Relaxed structures: Pnma HfSi(001) on I41/amd BaCu2O2(112)

4 cells of HfSi(001) on 2 of BaCu2O2(112), with [1-10] along [1-10]; the film is strained by +3.8% and −3.3% in the plane and +0.1% along its normal. The learned potential PET-MAD placed the film on the substrate, for up to three pairs of terminations. DFT then relaxed up to 6 Å on each side of the interface, with the rest of the substrate held and the rest of the film rigid, and the same atoms of each slab alone.

The interface (24 Ba, 48 Cu, 40 Hf, 48 O and 40 Si atoms), relaxed in r2SCAN+rVV10:
200
Lattice="0 8.0507 0 -12.859 0 0 0 0 44.8" pbc="T T F"
Cu -12.259 4.772 6.609
Cu -5.829 4.772 6.609
O -10.762 3.774 6.668
O -4.332 3.774 6.668
O -7.101 6.007 6.75
O -0.671 6.007 6.75
Ba -9.268 5.542 7.767
Ba -2.839 5.542 7.767
Ba -12.608 7.869 8.036
Ba -6.178 7.869 8.036
Cu -11.028 2.728 8.085
Cu -4.598 2.728 8.085
Cu -6.799 3.548 8.338
Cu -0.37 3.548 8.338
O -8.139 7.975 9.645
O -1.71 7.975 9.645
Cu -9.718 0.823 9.67
Cu -3.288 0.823 9.67
O -11.23 1.827 9.654
O -4.8 1.827 9.654
O -8.017 3.99 9.679
O -1.588 3.99 9.679
O -11.408 6.064 9.724
O -4.978 6.064 9.724
Cu -6.639 5.235 10.055
Cu -0.209 5.235 10.055
Ba -6.896 1.958 11.201
Ba -0.466 1.958 11.201
Ba -10.114 4.033 11.169
Ba -3.685 4.033 11.169
Cu -8.408 6.958 11.152
Cu -1.978 6.958 11.152
Cu -11.606 7.082 11.211
Cu -5.176 7.082 11.211
O -11.954 0 12.712
O -5.525 0 12.712
O -8.74 6.038 12.712
O -2.31 6.038 12.712
Cu -10.428 1.006 12.777
Cu -3.998 1.006 12.777
O -8.901 2.013 12.842
O -2.472 2.013 12.842
O -12.116 4.025 12.842
O -5.687 4.025 12.842
Cu -7.213 5.032 12.777
Cu -0.784 5.032 12.777
Ba -7.561 0 14.346
Ba -1.131 0 14.346
Cu -12.383 3.019 14.346
Cu -9.168 3.019 14.346
Cu -5.953 3.019 14.346
Cu -2.738 3.019 14.346
Ba -10.775 6.038 14.346
Ba -4.346 6.038 14.346
Cu -11.123 1.006 15.916
Cu -4.693 1.006 15.916
O -12.649 2.013 15.851
O -6.22 2.013 15.851
O -9.434 4.025 15.851
O -3.005 4.025 15.851
Cu -7.908 5.032 15.916
Cu -1.478 5.032 15.916
O -9.596 0 15.98
O -3.166 0 15.98
O -12.811 6.038 15.98
O -6.381 6.038 15.98
Ba -8.255 2.013 17.485
Ba -1.826 2.013 17.485
Ba -11.47 4.025 17.485
Ba -5.04 4.025 17.485
Cu -9.862 7.044 17.485
Cu -6.648 7.044 17.485
Cu -3.433 7.044 17.485
Cu -0.218 7.044 17.485
O -6.914 0 18.989
O -0.485 0 18.989
O -10.129 6.038 18.989
O -3.699 6.038 18.989
Cu -11.817 1.006 19.054
Cu -5.388 1.006 19.054
O -10.29 2.013 19.119
O -3.861 2.013 19.119
O -7.076 4.025 19.119
O -0.646 4.025 19.119
Cu -8.602 5.032 19.054
Cu -2.173 5.032 19.054
Ba -8.947 0.012 20.593
Cu -7.197 2.886 20.556
Cu -4.042 3.037 20.616
Cu -1.001 2.975 20.556
Cu -10.573 3.06 20.55
Ba -5.639 6.14 20.647
Ba -12.178 6.181 20.631
Ba -2.601 8.041 20.713
Cu -9.254 5.009 21.948
O -7.441 1.816 22.037
O -1.305 1.935 22.031
O -10.806 4.106 22.005
O -7.763 6 22.025
O -4.272 4.067 22.082
Cu -12.585 1.035 22.168
Cu -2.83 5.15 22.239
O -1.382 6.264 22.371
O -11.097 0.041 22.465
Cu -6.057 0.654 22.602
O -4.62 7.537 22.907
Ba -0.09 4.082 23.345
Ba -6.369 4.079 23.401
Ba -9.606 2.08 23.487
Cu -8.032 6.984 23.516
Ba -3.242 1.59 23.98
Cu -1.413 6.762 24.23
Cu -11.862 7.854 24.28
O -5.702 2.008 24.673
Cu -4.354 6.727 24.784
O -8.54 8.04 24.854
O -2.072 3.636 24.954
O -11.842 4.496 25.675
Cu -6.711 7.178 25.778
Cu -0.498 2.924 26.003
Si -12.015 1.006 26.293
Si -2.279 7.14 26.337
Si -5.509 5.184 26.361
Hf -6.156 2.391 26.477
Si -8.665 3.121 26.527
Hf -2.923 4.458 26.507
Hf -12.548 6.231 26.474
Hf -9.365 0.453 26.559
Hf -11.049 3.491 27.48
Si -3.852 2.084 27.713
Si -7.071 0.084 27.841
Hf -7.771 5.343 27.819
Si -10.239 6.172 27.757
Hf -4.523 7.4 27.767
Hf -1.371 1.255 27.867
Si -0.744 4.057 27.991
Hf -11.521 0.288 29.081
Hf -8.268 2.278 29.141
Hf -5.088 4.341 29.091
Hf -1.863 6.316 29.095
Si -5.746 1.605 29.201
Si -2.612 3.562 29.244
Si -12.179 5.614 29.152
Si -8.992 7.632 29.221
Si -10.612 2.625 30.259
Si -4.168 6.619 30.338
Si -0.946 0.559 30.377
Hf -3.471 1.251 30.432
Si -7.381 4.602 30.36
Hf -9.897 5.309 30.43
Hf -6.684 7.309 30.431
Hf -0.274 3.267 30.475
Hf -9.422 0.369 31.736
Hf -6.208 2.381 31.736
Hf -2.993 4.394 31.736
Hf -12.637 6.407 31.736
Si -11.94 1.067 31.806
Si -8.725 3.08 31.806
Si -5.51 5.093 31.806
Si -2.296 7.105 31.806
Si -7.117 0.061 32.974
Hf -1.385 1.375 33.044
Si -3.903 2.074 32.974
Hf -11.03 3.387 33.044
Si -0.688 4.086 32.974
Hf -7.815 5.4 33.044
Si -10.332 6.099 32.974
Hf -4.6 7.413 33.044
Hf -11.516 0.25 34.358
Si -5.785 1.569 34.391
Hf -8.302 2.263 34.358
Si -2.571 3.582 34.391
Hf -5.087 4.276 34.358
Si -12.215 5.595 34.391
Hf -1.872 6.288 34.358
Si -9 7.607 34.391
Si -0.953 0.551 35.6
Hf -3.475 1.252 35.619
Si -10.597 2.564 35.6
Hf -0.26 3.264 35.619
Si -7.383 4.576 35.6
Hf -9.904 5.277 35.619
Si -4.168 6.589 35.6
Hf -6.69 7.29 35.619
Hf -9.427 0.318 36.947
Hf -6.213 2.33 36.947
Hf -2.998 4.343 36.947
Hf -12.642 6.356 36.947
Si -11.931 1.046 37.141
Si -8.716 3.059 37.141
Si -5.501 5.072 37.141
Si -2.287 7.084 37.141
Hf -1.468 1.548 38.099
Hf -11.112 3.561 38.099
Hf -7.897 5.574 38.099
Hf -4.683 7.586 38.099
Si -7.174 0.092 38.215
Si -3.959 2.105 38.215
Si -0.744 4.117 38.215
Si -10.389 6.13 38.215

The strained slab of Pnma HfSi(001) alone (40 Hf and 40 Si atoms), relaxed in r2SCAN+rVV10:
80
Lattice="0 8.0507 0 -12.859 0 0 0 0 25.6" pbc="T T F"
Si -11.997 1.101 6.94
Si -8.783 3.114 6.94
Si -5.568 5.127 6.94
Si -2.353 7.14 6.94
Hf -9.504 0.564 7.072
Hf -6.289 2.577 7.072
Hf -3.074 4.59 7.072
Hf -12.718 6.602 7.072
Si -7.111 0.073 8.027
Si -3.897 2.086 8.027
Si -0.682 4.098 8.028
Si -10.326 6.111 8.027
Hf -1.379 1.315 8.249
Hf -11.023 3.327 8.249
Hf -7.808 5.34 8.249
Hf -4.594 7.352 8.249
Hf -11.512 0.235 9.561
Si -5.774 1.561 9.582
Hf -8.297 2.247 9.561
Si -2.56 3.574 9.582
Hf -5.082 4.26 9.561
Si -12.204 5.586 9.582
Hf -1.868 6.273 9.561
Si -8.989 7.599 9.582
Si -0.963 0.568 10.787
Hf -3.479 1.256 10.806
Si -10.607 2.581 10.787
Hf -0.264 3.269 10.806
Si -7.392 4.593 10.787
Hf -9.908 5.282 10.806
Si -4.178 6.606 10.787
Hf -6.694 7.294 10.806
Hf -9.424 0.354 12.146
Hf -6.209 2.367 12.146
Hf -2.994 4.38 12.146
Hf -12.638 6.393 12.146
Si -11.941 1.053 12.215
Si -8.726 3.066 12.215
Si -5.511 5.079 12.215
Si -2.296 7.091 12.215
Si -7.119 0.047 13.384
Si -3.904 2.06 13.384
Si -0.689 4.072 13.384
Si -10.333 6.085 13.384
Hf -1.386 1.36 13.454
Hf -11.031 3.373 13.454
Hf -7.816 5.386 13.454
Hf -4.601 7.399 13.454
Hf -11.517 0.236 14.768
Si -5.786 1.555 14.801
Hf -8.303 2.249 14.768
Si -2.572 3.568 14.801
Hf -5.088 4.261 14.768
Si -12.216 5.58 14.801
Hf -1.873 6.274 14.768
Si -9.001 7.593 14.801
Si -0.954 0.537 16.01
Hf -3.476 1.238 16.029
Si -10.598 2.55 16.01
Hf -0.261 3.25 16.029
Si -7.384 4.562 16.01
Hf -9.905 5.263 16.029
Si -4.169 6.575 16.01
Hf -6.691 7.276 16.029
Hf -9.428 0.304 17.356
Hf -6.214 2.316 17.356
Hf -2.999 4.329 17.356
Hf -12.643 6.342 17.356
Si -11.932 1.032 17.551
Si -8.717 3.045 17.551
Si -5.502 5.058 17.551
Si -2.288 7.07 17.551
Hf -1.469 1.534 18.509
Hf -11.113 3.547 18.509
Hf -7.899 5.56 18.509
Hf -4.684 7.572 18.509
Si -7.175 0.078 18.625
Si -3.96 2.091 18.625
Si -0.745 4.103 18.625
Si -10.389 6.116 18.625
